Relaxed structures from a DFT study of N on As's site next to a vacancy of As in GaAs (F-43m)

They can include metastable forms, forms that only their symmetry keeps from distorting, and reference structures, such as a clean host or a free molecule. Many lattices were held, and may come from another functional. Learned potentials proposed many of the starting structures, and made any amorphous part.

A supercell with the defect (106 As, 108 Ga and 1 N atoms, charge +1), relaxed in r2SCAN:
215
Lattice="0 0 -17.0037 17.0042 0 0 0 -17.0043 0" pbc="T T T"
Ga 2.866 -14.141 -16.975
Ga 5.677 -11.33 -17.001
Ga 2.846 -8.516 -16.984
Ga 8.484 -8.469 -16.991
Ga 3.348 -3.346 -16.976
Ga 8.5 -2.827 -16.994
Ga 14.194 -2.788 -16.991
As 15.769 -1.351 -15.787
As 1.424 -15.614 -15.665
As 4.271 -7.036 -15.652
As 1.492 -4.271 -15.681
As 7.033 -4.264 -15.655
As 4.269 -1.484 -15.679
As 7.079 -15.594 -15.587
As 12.767 -15.594 -15.601
As 9.921 -12.761 -15.59
As 15.595 -12.752 -15.595
As 4.267 -12.725 -15.568
As 1.42 -9.923 -15.581
As 7.093 -9.913 -15.585
As 12.756 -9.919 -15.59
As 9.928 -7.072 -15.59
As 15.593 -7.083 -15.587
As 12.774 -4.23 -15.593
As 9.922 -1.418 -15.585
Ga 0.049 -2.778 -14.266
Ga 14.269 -0.01 -14.27
Ga 0.009 -14.197 -14.208
Ga 5.668 -14.174 -14.17
Ga 11.346 -14.18 -14.173
Ga 2.842 -11.326 -14.154
Ga 8.508 -11.341 -14.166
Ga 14.175 -11.339 -14.172
Ga 0.006 -8.506 -14.169
Ga 5.684 -8.471 -14.195
Ga 11.342 -8.499 -14.17
Ga 2.862 -5.694 -14.172
Ga 8.475 -5.672 -14.201
Ga 14.183 -5.652 -14.177
Ga 5.69 -2.854 -14.175
Ga 11.347 -2.829 -14.17
Ga 2.803 -0.036 -14.237
Ga 8.503 -0.002 -14.174
As 4.243 -15.626 -12.798
As 9.92 -15.591 -12.754
As 15.603 -15.597 -12.773
As 1.423 -12.77 -12.769
As 12.756 -12.756 -12.756
As 4.26 -9.891 -12.759
As 9.922 -9.917 -12.753
As 15.591 -9.919 -12.752
As 1.422 -7.083 -12.757
As 12.762 -7.074 -12.759
As 4.255 -4.253 -12.757
As 9.905 -4.247 -12.773
As 15.639 -4.22 -12.817
As 1.43 -1.425 -12.768
As 7.083 -1.419 -12.758
As 12.806 -1.404 -12.806
As 7.084 -12.758 -12.749
As 7.086 -7.076 -12.75
Ga 2.837 -14.192 -11.351
Ga 0.012 -5.643 -11.356
Ga 14.194 -2.828 -11.367
Ga 11.356 -0.006 -11.356
Ga 8.5 -14.178 -11.327
Ga 14.175 -14.18 -11.349
Ga 0.007 -11.346 -11.342
Ga 5.667 -11.336 -11.332
Ga 11.338 -11.339 -11.336
Ga 2.844 -8.492 -11.324
Ga 8.503 -8.502 -11.332
Ga 14.175 -8.496 -11.337
Ga 5.67 -5.664 -11.324
Ga 11.333 -5.664 -11.344
Ga 2.842 -2.836 -11.336
Ga 8.498 -2.839 -11.335
Ga 0.01 -0.003 -11.345
Ga 5.655 -0.009 -11.343
As 1.422 -15.595 -9.917
As 7.07 -15.599 -9.914
As 12.754 -15.59 -9.924
As 4.247 -12.767 -9.911
As 9.916 -12.754 -9.918
As 15.589 -12.758 -9.925
As 1.423 -9.919 -9.915
As 7.081 -9.917 -9.913
As 12.754 -9.915 -9.923
As 4.25 -7.071 -9.901
As 9.918 -7.078 -9.917
As 15.598 -7.065 -9.932
As 1.422 -4.244 -9.917
As 7.078 -4.242 -9.905
As 12.761 -4.24 -9.927
As 4.249 -1.419 -9.913
As 9.908 -1.413 -9.918
As 15.595 -1.419 -9.923
Ga 0.004 -14.17 -8.503
Ga 5.654 -14.201 -8.471
Ga 11.328 -14.176 -8.504
Ga 2.835 -11.336 -8.479
Ga 8.496 -11.342 -8.497
Ga 14.169 -11.337 -8.51
Ga 0.003 -8.486 -8.505
Ga 5.664 -8.5 -8.49
Ga 11.335 -8.501 -8.504
Ga 8.497 -5.665 -8.494
Ga 14.184 -5.661 -8.498
Ga 2.84 -5.64 -8.479
Ga 0.007 -2.829 -8.496
Ga 5.655 -2.832 -8.475
Ga 11.316 -2.838 -8.499
Ga 2.832 -0.007 -8.487
Ga 8.464 -0.011 -8.469
Ga 14.173 -0.001 -8.508
As 9.904 -15.592 -7.081
As 15.582 -15.583 -7.086
As 1.418 -12.766 -7.068
As 7.073 -12.761 -7.078
As 12.744 -12.752 -7.091
As 4.244 -9.893 -7.05
As 9.915 -9.919 -7.085
As 15.587 -9.908 -7.097
As 1.428 -7.069 -7.067
As 7.079 -7.081 -7.077
As 12.752 -7.075 -7.088
As 9.88 -4.238 -7.054
As 15.619 -4.25 -7.055
As 1.416 -1.419 -7.068
As 12.743 -1.414 -7.091
As 4.237 -15.632 -7.023
As 4.24 -4.227 -7.036
As 7.013 -1.411 -7.01
Ga 0.019 -16.972 -5.672
Ga 8.477 -14.188 -5.656
Ga 14.163 -14.159 -5.671
Ga 0.002 -11.319 -5.681
Ga 5.658 -11.341 -5.661
Ga 11.326 -11.341 -5.666
Ga 8.497 -8.503 -5.667
Ga 14.165 -8.501 -5.675
Ga 11.324 -5.664 -5.673
Ga 14.149 -2.846 -5.686
Ga 11.321 -0.003 -5.664
Ga 2.827 -14.196 -5.627
Ga 2.837 -8.453 -5.61
Ga 0.032 -5.674 -5.614
Ga 5.675 -5.663 -5.647
Ga 2.834 -2.789 -5.604
Ga 8.437 -2.83 -5.611
Ga 5.56 -0.064 -5.498
As 12.743 -15.583 -4.257
As 15.57 -12.714 -4.271
As 7.082 -9.924 -4.251
As 12.742 -9.91 -4.251
As 9.91 -7.078 -4.253
As 15.558 -1.374 -4.272
As 1.398 -15.606 -4.191
As 7.052 -15.609 -4.219
As 4.242 -12.757 -4.239
As 9.904 -12.761 -4.247
As 1.426 -9.916 -4.247
As 15.591 -7.087 -4.242
As 4.261 -7.007 -4.167
As 6.992 -4.241 -4.159
As 12.746 -4.249 -4.25
As 9.906 -1.424 -4.243
As 1.53 -4.259 -4.134
As 4.055 -1.455 -3.954
Ga 16.796 -3.015 -3.031
Ga 16.971 -14.133 -2.866
Ga 14.153 -16.971 -2.812
Ga 5.62 -14.202 -2.818
Ga 11.318 -14.181 -2.83
Ga 2.832 -11.338 -2.818
Ga 8.484 -11.349 -2.826
Ga 14.17 -11.311 -2.833
Ga 0.048 -8.472 -2.839
Ga 5.672 -8.507 -2.839
Ga 11.32 -8.499 -2.835
Ga 8.494 -5.658 -2.841
Ga 14.152 -5.683 -2.847
Ga 11.328 -2.834 -2.827
Ga 8.451 -0.055 -2.826
Ga 3.079 -5.502 -2.57
Ga 5.437 -3.045 -2.603
Ga 2.439 -0.069 -2.462
As 4.183 -15.622 -1.396
As 9.888 -15.619 -1.421
As 15.623 -15.587 -1.439
As 1.417 -12.76 -1.416
As 7.061 -12.775 -1.412
As 12.756 -12.755 -1.422
As 4.256 -9.919 -1.414
As 9.894 -9.908 -1.413
As 15.616 -9.893 -1.42
As 7.052 -7.05 -1.435
As 12.749 -7.087 -1.412
As 1.51 -7.047 -1.415
N 4.315 -4.329 -1.382
As 15.58 -4.272 -1.38
As 9.913 -4.248 -1.414
As 7.011 -1.505 -1.412
As 12.752 -1.415 -1.42
Ga 0.343 -0.048 -0.397
Ga 5.552 -5.55 -0.193
Ga 5.683 -16.999 -0.03
Ga 8.497 -14.18 -0.001
Ga 14.19 -14.179 -0.004
Ga 0.012 -11.335 -0.008
Ga 11.331 -11.334 -0.003
Ga 14.179 -8.503 -0.002
Ga 0.034 -5.722 -0.016
Ga 11.347 -5.648 -0.003
Ga 11.332 -0.001 -0.004
